Relaxed structures from a DFT study of interstitial O in amorphous InGaZnO4 of low density (4.75 g/cm³)

They can include metastable forms and reference structures, such as a clean host or a free molecule. Learned potentials proposed many of the starting structures, and made any amorphous part.

A periodic cell (Ga24In24O97Zn24), relaxed in r2SCAN:
169
Lattice="13.9184 0 0 0 13.9184 0 0 0 13.9184" pbc="T T T"
O 6.338 2.188 0.091
In 0.019 4.351 0.31
Ga 10.328 10.732 0.454
O 12.218 11.509 0.472
O 9.763 12.552 0.536
O 0.579 0.246 0.64
O 13.396 8.644 0.635
O 5.844 11.833 0.614
In 0.348 10.528 0.828
O 2.381 6.521 0.876
In 6.045 0.149 0.972
O 11.463 0.742 0.977
O 8.985 2.685 0.954
O 6.575 5.155 1.142
O 10.488 7.13 1.279
In 7.018 10.356 1.348
O 12.883 2.951 1.462
Ga 13.201 1.142 1.574
Zn 7.275 3.376 1.55
O 13.465 5.755 1.708
O 4.717 8.001 1.692
O 7.515 8.446 1.825
In 10.801 2.842 1.856
In 0.702 7.419 1.9
O 2.417 12.399 1.957
Zn 9.745 13.892 1.954
O 1.928 9.225 2.195
O 10.365 10.078 2.21
O 7.767 0.322 2.305
Zn 11.739 6.013 2.345
In 6.36 6.773 2.424
Zn 11.979 11.477 2.442
In 9.378 8.051 2.754
O 13.822 11.118 2.782
Ga 3.619 8.847 2.858
O 7.804 11.429 3.013
O 5.284 13.336 2.955
O 10.804 4.478 3.097
Ga 3.855 12.224 3.071
O 10.664 12.57 3.24
O 13.42 0.571 3.289
O 10.321 1.402 3.45
O 4.565 10.481 3.375
O 7.306 3.237 3.464
In 0.826 12.904 3.546
Ga 7.019 13.003 3.524
O 8.278 6.273 3.569
Ga 9.506 11.061 3.733
O 13.916 7.944 3.826
Zn 0.78 9.676 3.802
O 5.494 5.755 4.027
O 10.962 6.988 4.011
In 8.401 1.685 4.193
Ga 9.842 5.494 4.25
O 9.102 9.294 4.37
O 3.514 8.081 4.53
O 2.721 12.687 4.538
In 11.731 13.896 4.522
Zn 12.268 8.13 4.725
In 7.101 4.703 4.904
O 7.541 13.867 5.021
Ga 5.311 10.018 5.056
O 13.336 12.614 5.121
O 6.313 8.458 5.24
O 1.314 10.279 5.541
O 9.904 11.497 5.493
In 5.027 6.816 5.729
Ga 7.912 9.284 5.74
O 6.86 10.91 5.672
O 9.14 4.75 5.75
O 12.136 9.546 5.936
Ga 2.643 11.57 5.963
O 7.631 2.439 6.127
O 10.71 0.426 6.242
Zn 13.399 11.057 6.204
In 2.547 8.666 6.316
O 3.998 10.357 6.257
Ga 10.588 10.194 6.614
O 6.406 5.542 6.721
In 6.826 0.67 6.896
Zn 9.673 12.838 6.865
O 5.329 12.987 7.01
O 9.085 9.201 7.149
O 3.797 7.321 7.263
Ga 6.707 11.778 7.299
In 8.829 3.565 7.399
O 2.294 12.135 7.652
O 7.996 13.033 7.72
Zn 11.213 1.076 7.914
O 13.615 11.181 8.081
O 10.575 11.376 8.115
Zn 3.857 13.079 8.13
O 1.932 9.065 8.264
O 10.206 2.546 8.438
Zn 6.421 5.477 8.626
O 6.95 10.486 8.578
Ga 1.365 10.767 8.641
O 6.049 1.28 8.695
Zn 8.916 10.317 8.803
Zn 3.607 8.255 9.01
O 7.721 3.836 9.141
Zn 12.263 12.129 9.051
O 12.215 0.19 9.213
O 5.084 4.212 9.359
Ga 6.229 2.833 9.635
O 3.639 13.862 9.821
O 4.271 9.859 9.968
O 7.128 6.568 10.141
Ga 5.951 10.505 10.117
Zn 5.667 0.045 10.154
O 0.561 2.027 10.21
O 4.378 6.976 10.237
Zn 9.821 2.91 10.291
Zn 2.362 1.283 10.364
O 1.724 11.039 10.422
Ga 12.733 1.39 10.497
O 9.912 4.95 10.548
O 9.523 9.871 10.541
O 1.913 5.566 10.687
In 3.904 4.986 10.826
O 12.518 11.233 10.788
O 6.117 12.216 10.788
O 11.779 2.907 10.855
Zn 2.728 12.573 10.968
Ga 8.362 5.667 11.143
Ga 5.845 7.542 11.136
O 5.928 1.801 11.249
O 3.089 2.89 11.175
In 1.066 3.747 11.277
O 6.629 9.222 11.331
Ga 10.873 10.822 11.328
In 11.677 4.882 11.623
Zn 3.193 9.984 11.624
Zn 0.221 10.628 11.591
O 8.934 2.062 11.822
O 13.82 8.647 11.768
O 10.217 12.454 11.867
In 1.267 7.078 11.979
O 1.976 0.164 12.065
O 12.881 0.488 12.136
In 8.566 8.996 12.144
O 13.627 5.084 12.205
O 7.551 4.51 12.345
O 11.565 6.936 12.44
O 3.726 11.734 12.448
Ga 7.335 1.57 12.494
O 8.746 6.991 12.523
O 2.815 8.374 12.542
O 4.612 4.38 12.747
Zn 5.598 12.165 12.652
In 4.379 2.299 12.812
Ga 0.564 1.01 12.886
O 5.607 6.973 12.888
O 10.927 9.636 12.893
Zn 8.577 12.5 12.902
Ga 12.431 8.431 12.97
O 7.12 13.698 12.979
Zn 9.13 3.499 13.148
O 0.951 2.788 13.172
O 1.123 11.425 13.167
Ga 6.144 5.241 13.308
In 11.56 13.275 13.309
O 10.641 4.64 13.502
Ga 10.186 6.446 13.576
O 8.462 10.442 13.645
O 1.635 5.833 13.718
In 2.558 12.937 13.85
O 4.159 0.505 13.91
Zn 3.943 7.559 13.872

A periodic cell (Ga24In24O97Zn24), relaxed in HSE06:
169
Lattice="13.9184 0 0 0 13.9184 0 0 0 13.9184" pbc="T T T"
O 6.35 2.181 0.076
In 13.913 4.359 0.308
Ga 10.348 10.73 0.457
O 12.223 11.522 0.49
O 13.41 8.656 0.632
O 5.897 11.825 0.593
O 9.772 12.543 0.553
O 0.573 0.273 0.658
In 0.343 10.535 0.83
In 6.049 0.143 0.941
O 2.341 6.525 0.857
O 11.465 0.736 1.015
O 8.999 2.744 0.989
O 6.544 5.16 1.139
O 10.466 7.107 1.295
In 7.065 10.364 1.341
O 12.858 2.962 1.468
Ga 13.201 1.163 1.596
Zn 7.264 3.39 1.565
O 13.453 5.761 1.7
O 4.703 7.994 1.698
O 7.505 8.45 1.838
In 10.793 2.831 1.917
In 0.688 7.418 1.901
O 2.416 12.418 1.947
Zn 9.747 13.872 1.983
O 1.926 9.212 2.196
O 10.362 10.08 2.215
O 7.755 0.321 2.284
Zn 11.729 5.998 2.363
In 6.344 6.778 2.406
Zn 11.979 11.465 2.458
In 9.363 8.036 2.758
O 13.836 11.125 2.775
Ga 3.612 8.842 2.863
O 5.272 13.323 2.912
O 7.807 11.439 3.008
Ga 3.843 12.223 3.065
O 10.82 4.464 3.151
O 13.427 0.584 3.308
O 10.672 12.562 3.271
O 4.541 10.481 3.39
O 10.291 1.393 3.482
O 7.276 3.241 3.487
In 0.822 12.911 3.542
Ga 7 13.008 3.495
O 8.279 6.257 3.56
Ga 9.498 11.05 3.74
O 13.914 7.934 3.822
Zn 0.776 9.667 3.79
O 5.494 5.782 4.016
O 10.949 6.988 4.028
In 8.363 1.682 4.186
Ga 9.841 5.497 4.27
O 9.066 9.283 4.354
O 3.503 8.081 4.533
O 2.707 12.679 4.527
In 11.746 13.892 4.53
Zn 12.282 8.094 4.755
In 7.095 4.738 4.888
O 7.48 13.882 4.991
Ga 5.299 10.01 5.063
O 13.341 12.598 5.1
O 6.294 8.454 5.273
O 1.312 10.261 5.533
O 9.881 11.46 5.501
In 5.007 6.812 5.721
Ga 7.902 9.277 5.744
O 6.847 10.893 5.68
O 9.113 4.775 5.765
O 12.13 9.53 5.945
Ga 2.627 11.557 5.948
O 7.677 2.397 6.136
O 3.981 10.352 6.25
Zn 13.398 11.045 6.202
O 10.784 0.379 6.273
In 2.543 8.665 6.315
Ga 10.583 10.169 6.619
O 6.372 5.531 6.7
In 6.826 0.659 6.889
Zn 9.707 12.816 6.876
O 5.337 12.984 7.032
O 9.083 9.174 7.144
O 3.767 7.301 7.243
Ga 6.719 11.78 7.294
In 8.839 3.556 7.383
O 2.288 12.133 7.63
O 8.008 13.037 7.684
Zn 11.261 1.124 7.913
O 13.628 11.195 8.075
O 10.582 11.352 8.111
Zn 3.829 13.108 8.104
O 1.931 9.067 8.252
O 10.235 2.586 8.421
Zn 6.421 5.457 8.614
O 6.968 10.501 8.581
Ga 1.37 10.767 8.632
O 6.039 1.269 8.677
Zn 8.932 10.289 8.806
Zn 3.604 8.229 8.998
O 7.708 3.817 9.098
Zn 12.277 12.138 9.052
O 12.227 0.207 9.227
O 5.074 4.194 9.348
Ga 6.222 2.82 9.606
O 3.616 13.866 9.81
O 4.288 9.823 9.966
Zn 5.646 0.044 10.143
O 7.13 6.557 10.137
Ga 5.954 10.495 10.104
O 0.553 2.044 10.231
O 4.385 6.948 10.228
Zn 9.832 2.933 10.282
Zn 2.352 1.293 10.375
O 1.736 11.039 10.411
Ga 12.729 1.399 10.52
O 9.918 4.977 10.533
O 9.533 9.892 10.56
O 1.917 5.553 10.708
In 3.903 4.967 10.81
O 12.524 11.219 10.776
O 6.086 12.205 10.775
O 11.775 2.918 10.854
Zn 2.719 12.581 10.976
Ga 5.844 7.53 11.123
O 5.932 1.802 11.232
O 3.083 2.888 11.201
Ga 8.379 5.693 11.15
In 1.065 3.749 11.299
O 6.636 9.209 11.312
Ga 10.89 10.829 11.347
In 11.673 4.893 11.61
Zn 3.203 9.986 11.612
Zn 0.234 10.629 11.582
O 8.928 2.089 11.821
O 13.849 8.637 11.772
O 10.253 12.461 11.9
In 1.292 7.08 11.976
O 1.955 0.164 12.079
In 8.557 9.011 12.129
O 12.869 0.513 12.168
O 13.611 5.064 12.205
O 7.576 4.548 12.36
O 11.586 6.948 12.444
Ga 7.336 1.57 12.474
O 8.776 7.024 12.508
O 2.832 8.367 12.525
O 3.713 11.739 12.457
Zn 5.59 12.152 12.643
O 4.635 4.374 12.718
In 4.402 2.305 12.806
Ga 0.56 1.026 12.905
O 5.609 6.975 12.877
O 10.968 9.652 12.901
Zn 8.601 12.515 12.916
Ga 12.455 8.437 12.963
O 7.133 13.702 12.957
O 0.936 2.801 13.19
Zn 9.141 3.507 13.162
O 1.115 11.432 13.179
Ga 6.147 5.249 13.298
In 11.572 13.285 13.346
O 10.642 4.669 13.469
Ga 10.204 6.467 13.57
O 8.491 10.428 13.641
O 1.613 5.851 13.72
In 2.555 12.945 13.847
O 4.169 0.509 13.888
Zn 3.942 7.562 13.873

A periodic cell (Ga24In24O97Zn24, charge -1, net moment 1 μB), relaxed in r2SCAN:
169
Lattice="13.9184 0 0 0 13.9184 0 0 0 13.9184" pbc="T T T"
O 4.24 0.601 0.001
O 6.353 2.305 0.062
O 1.421 6.187 0.306
In 0.042 4.462 0.417
O 12.566 11.607 0.379
O 9.771 12.451 0.365
Ga 9.862 10.607 0.454
O 5.942 12.029 0.596
O 13.248 8.785 0.746
O 4.543 9.474 0.74
O 0.541 0.266 0.789
In 0.484 10.573 0.847
In 6.112 0.245 0.948
O 9.008 2.693 0.941
O 11.396 0.687 0.985
O 6.627 5.149 1.096
O 10.212 7.1 1.297
O 12.808 2.954 1.41
In 6.582 10.253 1.409
Zn 7.318 3.394 1.547
Ga 13.113 1.157 1.622
O 4.374 7.322 1.794
In 0.516 7.371 1.813
O 2.473 12.291 1.753
In 10.775 2.807 1.937
O 13.234 5.702 1.883
Zn 9.745 13.793 1.877
O 7.177 8.404 2.123
O 1.886 9.125 2.099
O 10.3 10.037 2.154
Zn 11.94 11.35 2.198
O 7.815 0.3 2.284
Zn 11.482 5.999 2.327
Ga 3.689 8.932 2.536
In 6.272 6.57 2.555
In 9.148 8.027 2.801
O 13.813 11.112 2.783
O 7.779 11.401 2.907
Ga 3.872 12.255 2.929
O 5.277 13.411 2.922
O 10.69 12.495 3.116
O 10.646 4.44 3.163
O 4.698 10.545 3.197
O 13.343 0.63 3.345
O 10.3 1.345 3.474
O 7.266 3.2 3.453
In 0.739 12.935 3.461
Ga 6.99 12.946 3.47
O 8.158 6.201 3.673
Zn 0.787 9.632 3.733
Ga 9.47 11.058 3.675
O 13.884 7.927 3.799
O 10.813 6.996 4.025
In 8.364 1.627 4.135
O 5.376 5.583 4.145
Ga 9.751 5.481 4.342
O 2.671 12.711 4.346
O 3.765 8.406 4.412
O 9.081 9.325 4.384
In 11.664 13.801 4.512
Zn 12.203 8.113 4.63
Ga 5.194 9.857 4.925
In 7.038 4.554 5.007
O 7.479 13.845 4.973
O 13.325 12.628 5.095
O 6.33 8.397 5.333
O 1.319 10.313 5.447
O 9.91 11.572 5.422
O 6.762 10.884 5.553
In 5.024 6.798 5.775
Ga 7.868 9.327 5.751
O 12.073 9.544 5.838
Ga 2.625 11.667 5.832
O 9.097 4.726 5.851
O 7.578 2.439 6.101
Zn 13.356 11.022 6.077
O 4.001 10.497 6.172
O 10.703 0.424 6.259
In 2.593 8.802 6.26
Ga 10.567 10.25 6.556
O 6.354 5.498 6.744
In 6.734 0.661 6.841
Zn 9.597 12.868 6.839
O 5.241 13.021 6.954
O 9.078 9.272 7.132
O 3.739 7.416 7.215
Ga 6.596 11.762 7.16
In 8.866 3.435 7.422
O 2.192 12.283 7.478
O 7.898 13.015 7.64
Zn 11.283 0.96 7.944
O 13.495 11.176 7.953
O 10.547 11.432 8.075
Zn 3.785 13.07 8.122
O 1.932 9.24 8.201
O 10.218 2.415 8.474
O 6.946 10.51 8.469
Ga 1.27 10.934 8.515
Zn 6.485 5.466 8.607
O 5.995 1.3 8.655
Zn 8.904 10.434 8.768
O 7.722 3.816 9.121
Zn 3.542 8.505 9.051
Zn 12.267 12.096 9.081
O 12.279 0.167 9.294
O 5.086 4.264 9.339
Ga 6.197 2.85 9.588
O 4.224 10.296 9.694
O 3.709 13.653 9.911
Ga 5.974 10.597 10.015
Zn 5.684 0.058 10.14
O 7.182 6.546 10.079
O 4.375 7.098 10.106
O 1.484 11.416 10.241
O 0.651 1.989 10.265
Zn 9.953 2.878 10.317
Zn 2.396 1.052 10.509
O 9.987 4.936 10.507
Ga 12.829 1.385 10.559
O 9.411 10.063 10.581
Zn 3.285 11.787 10.653
In 3.914 5.056 10.78
O 12.522 11.091 10.776
O 6.313 12.258 10.771
O 11.881 2.939 10.856
O 1.953 5.576 10.912
Ga 5.874 7.531 11.003
O 3.127 2.837 11.136
Ga 8.414 5.628 11.082
O 5.94 1.862 11.21
O 6.552 9.24 11.176
In 1.131 3.697 11.357
Ga 10.854 10.89 11.364
Zn 0.348 10.549 11.485
In 11.734 4.931 11.633
O 10.419 12.66 11.727
O 9.017 2.04 11.829
O 13.897 8.656 11.932
In 8.446 9.008 12.068
O 1.993 0.242 12.238
O 12.971 0.608 12.251
O 7.619 4.45 12.291
O 13.661 5.074 12.262
In 1.26 7.01 12.299
O 8.779 7.005 12.383
Ga 7.335 1.763 12.452
O 11.605 7.033 12.507
O 3.991 11.691 12.468
O 2.975 8.197 12.608
Zn 5.892 12.179 12.635
Zn 8.844 13.061 12.635
O 4.637 4.445 12.699
In 4.362 2.35 12.784
O 5.813 6.954 12.767
O 10.828 9.754 12.939
O 7.223 13.87 12.928
Ga 12.401 8.58 13.033
Zn 3.217 10.012 13.019
Ga 0.64 1.108 13.081
Zn 9.251 3.484 13.144
O 1.521 11.081 13.126
O 1.07 2.892 13.331
Ga 6.225 5.201 13.254
In 11.748 13.223 13.327
O 10.649 4.724 13.464
Ga 10.159 6.518 13.53
In 2.764 12.958 13.711
Zn 4.302 7.589 13.819
O 8.172 10.082 13.805

A periodic cell (Ga24In24O97Zn24, charge -1, net moment 1 μB), relaxed in HSE06:
169
Lattice="13.9184 0 0 0 13.9184 0 0 0 13.9184" pbc="T T T"
O 6.377 2.286 0.021
O 1.403 6.2 0.307
In 0.032 4.476 0.439
O 12.619 11.678 0.441
O 9.795 12.44 0.394
Ga 9.9 10.596 0.468
O 6.001 11.993 0.547
O 13.328 8.876 0.736
O 4.604 9.431 0.788
In 6.126 0.206 0.886
O 0.533 0.331 0.911
In 0.564 10.688 0.891
O 11.385 0.708 1.045
O 9.006 2.752 0.972
O 6.583 5.152 1.082
O 10.216 7.085 1.334
In 6.63 10.238 1.398
O 12.774 2.99 1.464
Zn 7.282 3.4 1.54
O 2.55 12.14 1.578
Ga 13.089 1.203 1.705
In 0.509 7.41 1.789
O 4.39 7.363 1.776
O 13.23 5.746 1.864
Zn 9.732 13.782 1.906
In 10.746 2.81 1.992
O 7.202 8.392 2.123
O 1.895 9.136 2.114
O 10.314 10.053 2.178
Zn 11.947 11.365 2.228
O 7.781 0.289 2.256
Zn 11.488 5.981 2.378
In 6.271 6.574 2.537
Ga 3.684 8.931 2.562
In 9.15 8.004 2.826
O 13.838 11.175 2.827
O 5.23 13.381 2.842
O 7.76 11.402 2.912
Ga 3.829 12.22 2.852
O 10.667 4.428 3.23
O 4.667 10.541 3.221
O 10.673 12.498 3.157
O 13.264 0.682 3.443
Ga 6.933 12.941 3.428
O 10.22 1.351 3.511
O 7.203 3.208 3.453
In 0.61 12.985 3.633
O 8.159 6.182 3.665
Zn 0.776 9.636 3.721
Ga 9.448 11.054 3.689
O 13.874 7.935 3.784
In 8.274 1.623 4.111
O 5.376 5.611 4.127
O 10.802 6.988 4.067
O 2.595 12.682 4.265
Ga 9.742 5.478 4.371
O 3.751 8.393 4.422
O 9.048 9.318 4.382
In 11.569 13.829 4.56
Zn 12.218 8.081 4.665
Ga 5.186 9.857 4.933
O 7.362 13.864 4.927
In 7.018 4.573 4.996
O 13.204 12.643 5.186
O 6.307 8.396 5.358
O 1.295 10.315 5.444
O 9.86 11.552 5.445
O 6.749 10.867 5.569
In 5.002 6.794 5.765
Ga 7.851 9.315 5.764
Ga 2.61 11.661 5.786
O 9.056 4.737 5.865
O 12.046 9.526 5.855
O 7.58 2.416 6.088
O 3.971 10.498 6.146
Zn 13.328 10.991 6.104
In 2.58 8.802 6.241
O 10.687 0.422 6.33
Ga 10.539 10.23 6.559
O 6.315 5.488 6.727
In 6.694 0.665 6.813
Zn 9.611 12.843 6.898
O 5.228 13.014 6.953
O 9.072 9.232 7.134
O 3.697 7.394 7.181
Ga 6.603 11.778 7.154
In 8.874 3.399 7.388
O 2.173 12.298 7.421
O 7.876 13.055 7.609
Zn 11.326 1.017 7.978
O 13.501 11.188 7.964
O 10.539 11.405 8.08
Zn 3.739 13.129 8.076
O 1.927 9.237 8.167
O 10.279 2.499 8.456
O 6.98 10.528 8.454
Ga 1.28 10.932 8.484
O 5.931 1.301 8.608
Zn 6.508 5.44 8.592
Zn 8.927 10.381 8.789
Zn 3.542 8.468 9.011
O 7.715 3.773 9.062
Zn 12.283 12.11 9.095
O 12.285 0.186 9.338
O 5.087 4.256 9.332
Ga 6.188 2.835 9.545
O 4.252 10.246 9.647
O 3.683 13.646 9.889
Ga 5.987 10.579 9.979
Zn 5.659 0.055 10.104
O 7.218 6.539 10.062
O 4.398 7.07 10.082
O 1.514 11.385 10.208
O 0.646 1.998 10.29
Zn 9.975 2.925 10.306
Zn 2.372 1.031 10.549
O 10.02 4.981 10.504
Ga 12.835 1.392 10.619
O 9.432 10.081 10.621
Zn 3.324 11.746 10.58
O 6.287 12.248 10.726
In 3.914 5.048 10.756
O 12.53 11.069 10.758
O 11.886 2.948 10.885
O 1.96 5.538 10.925
Ga 5.896 7.515 10.967
Ga 8.46 5.676 11.097
O 6.576 9.227 11.138
O 5.971 1.852 11.172
O 3.129 2.81 11.169
In 1.145 3.674 11.399
Ga 10.886 10.896 11.397
Zn 0.356 10.528 11.451
In 11.749 4.941 11.646
O 9.03 2.081 11.823
O 10.476 12.665 11.777
O 0 8.619 11.898
In 8.438 9.018 12.064
O 1.95 0.23 12.282
O 12.98 0.641 12.325
O 7.659 4.501 12.294
O 13.668 5.054 12.275
In 1.257 6.981 12.291
Ga 7.36 1.741 12.414
O 8.839 7.047 12.384
O 4.012 11.609 12.406
O 11.66 7.052 12.564
O 2.979 8.142 12.572
Zn 5.906 12.137 12.592
O 4.674 4.445 12.655
O 5.848 6.964 12.735
Zn 8.884 13.045 12.665
In 4.422 2.356 12.755
Zn 3.141 9.958 12.913
O 7.256 13.855 12.886
Ga 12.464 8.606 13.047
O 10.9 9.787 12.971
O 1.5 11.058 13.078
Ga 0.65 1.11 13.183
Zn 9.254 3.506 13.161
Ga 6.244 5.216 13.228
O 1.058 2.904 13.377
O 10.653 4.753 13.449
In 11.766 13.253 13.388
Ga 10.201 6.548 13.552
In 2.849 12.908 13.613
O 4.294 0.567 13.819
Zn 4.315 7.56 13.778
O 8.22 10.062 13.809

A periodic cell (Ga24In24O97Zn24, charge -2), relaxed in r2SCAN:
169
Lattice="13.9184 0 0 0 13.9184 0 0 0 13.9184" pbc="T T T"
O 4.232 0.632 0.02
O 6.361 2.316 0.061
O 1.387 6.183 0.284
In 0.016 4.473 0.399
O 12.6 11.605 0.37
O 9.774 12.44 0.355
Ga 9.822 10.595 0.463
O 6 12.086 0.585
O 0.54 0.272 0.781
O 13.246 8.782 0.755
O 4.518 9.532 0.756
In 0.513 10.552 0.848
In 6.123 0.263 0.945
O 9.017 2.692 0.938
O 11.399 0.676 0.983
O 6.645 5.149 1.102
O 10.175 7.106 1.3
O 12.804 2.952 1.407
In 6.48 10.247 1.394
Ga 13.113 1.155 1.619
Zn 7.332 3.403 1.552
In 0.528 7.363 1.814
O 2.472 12.329 1.773
In 10.776 2.803 1.947
O 13.218 5.707 1.881
O 4.252 7.146 1.859
Zn 9.752 13.774 1.875
O 1.889 9.107 2.095
O 7.089 8.391 2.153
O 10.303 10.03 2.15
Zn 11.948 11.32 2.177
O 7.834 0.301 2.289
Zn 11.469 6.026 2.325
Ga 3.73 8.848 2.45
In 6.14 6.544 2.557
In 9.056 7.997 2.793
O 13.822 11.096 2.779
O 7.783 11.39 2.89
Ga 3.889 12.245 2.936
O 5.284 13.421 2.924
O 10.706 12.48 3.106
O 10.643 4.449 3.152
O 4.726 10.558 3.202
O 13.36 0.623 3.338
In 0.763 12.923 3.433
O 10.315 1.341 3.482
O 7.279 3.186 3.454
Ga 6.995 12.931 3.456
O 8.124 6.177 3.678
Zn 0.819 9.615 3.727
Ga 9.467 11.04 3.66
O 13.876 7.925 3.798
O 10.788 7.001 4.019
In 8.37 1.61 4.131
O 5.361 5.526 4.2
Ga 9.735 5.482 4.329
O 3.787 8.417 4.408
O 9.07 9.307 4.372
O 2.685 12.709 4.355
In 11.683 13.783 4.5
Zn 12.185 8.12 4.604
Ga 5.189 9.839 4.907
In 7.048 4.548 5.008
O 7.481 13.832 4.969
O 13.35 12.622 5.083
O 6.332 8.39 5.366
O 1.328 10.304 5.446
O 9.911 11.557 5.409
O 6.769 10.877 5.549
O 9.114 4.71 5.846
In 5.039 6.784 5.796
Ga 7.87 9.323 5.752
O 12.077 9.54 5.833
Ga 2.636 11.657 5.83
O 7.576 2.429 6.102
Zn 13.369 11.015 6.065
In 2.616 8.796 6.249
O 4.016 10.495 6.178
O 10.725 0.401 6.253
Ga 10.573 10.247 6.553
In 6.737 0.649 6.839
O 6.397 5.504 6.766
Zn 9.597 12.859 6.819
O 5.247 13.014 6.967
O 9.087 9.268 7.131
O 3.737 7.401 7.224
Ga 6.599 11.75 7.153
In 8.842 3.444 7.426
O 2.191 12.275 7.474
O 7.905 13.005 7.633
Zn 11.274 0.954 7.944
O 13.494 11.17 7.946
O 10.552 11.43 8.07
Zn 3.787 13.038 8.134
O 1.936 9.237 8.191
O 10.199 2.406 8.461
O 6.955 10.506 8.469
Ga 1.27 10.928 8.511
Zn 6.479 5.488 8.627
O 6.005 1.306 8.652
Zn 8.91 10.435 8.769
Zn 3.548 8.518 9.049
O 7.72 3.821 9.139
Zn 12.273 12.089 9.085
O 12.28 0.166 9.291
O 5.076 4.272 9.334
Ga 6.187 2.858 9.585
O 4.225 10.326 9.66
O 3.708 13.663 9.906
Ga 5.973 10.614 10.01
Zn 5.678 0.065 10.138
O 7.17 6.562 10.097
O 4.38 7.103 10.094
O 1.478 11.425 10.234
O 0.649 1.998 10.263
Zn 9.941 2.888 10.301
Zn 2.398 1.059 10.511
O 9.979 4.952 10.491
Ga 12.826 1.39 10.555
O 9.412 10.068 10.587
Zn 3.276 11.782 10.672
O 11.868 2.941 10.832
In 3.913 5.071 10.784
O 12.528 11.091 10.784
O 6.334 12.272 10.757
O 1.951 5.59 10.918
Ga 5.853 7.546 11.03
O 3.123 2.848 11.137
Ga 8.408 5.638 11.086
O 5.931 1.877 11.207
O 6.538 9.256 11.173
In 1.13 3.707 11.36
Ga 10.858 10.889 11.376
Zn 0.372 10.561 11.508
In 11.721 4.936 11.619
O 10.431 12.667 11.723
O 9.018 2.063 11.819
O 13.901 8.673 11.939
In 8.426 9.016 12.069
O 1.994 0.248 12.237
O 12.969 0.617 12.249
O 13.64 5.054 12.244
O 7.62 4.46 12.298
In 1.319 7.062 12.304
Ga 7.335 1.788 12.442
O 8.789 7.016 12.373
O 11.609 7.043 12.513
O 4.011 11.741 12.454
O 3.023 8.214 12.607
Zn 5.908 12.209 12.627
Zn 8.856 13.08 12.629
O 4.648 4.453 12.693
In 4.36 2.365 12.79
O 5.828 6.972 12.784
O 7.241 13.9 12.904
Ga 12.406 8.588 13.04
O 10.822 9.761 12.951
Ga 0.642 1.115 13.077
Zn 9.252 3.495 13.147
Zn 3.312 10.029 13.135
O 1.56 11.083 13.141
O 1.067 2.899 13.333
Ga 6.226 5.221 13.265
In 11.763 13.211 13.327
O 10.647 4.737 13.456
Ga 10.158 6.532 13.529
In 2.779 12.965 13.712
O 8.144 10.048 13.825
Zn 4.315 7.589 13.9
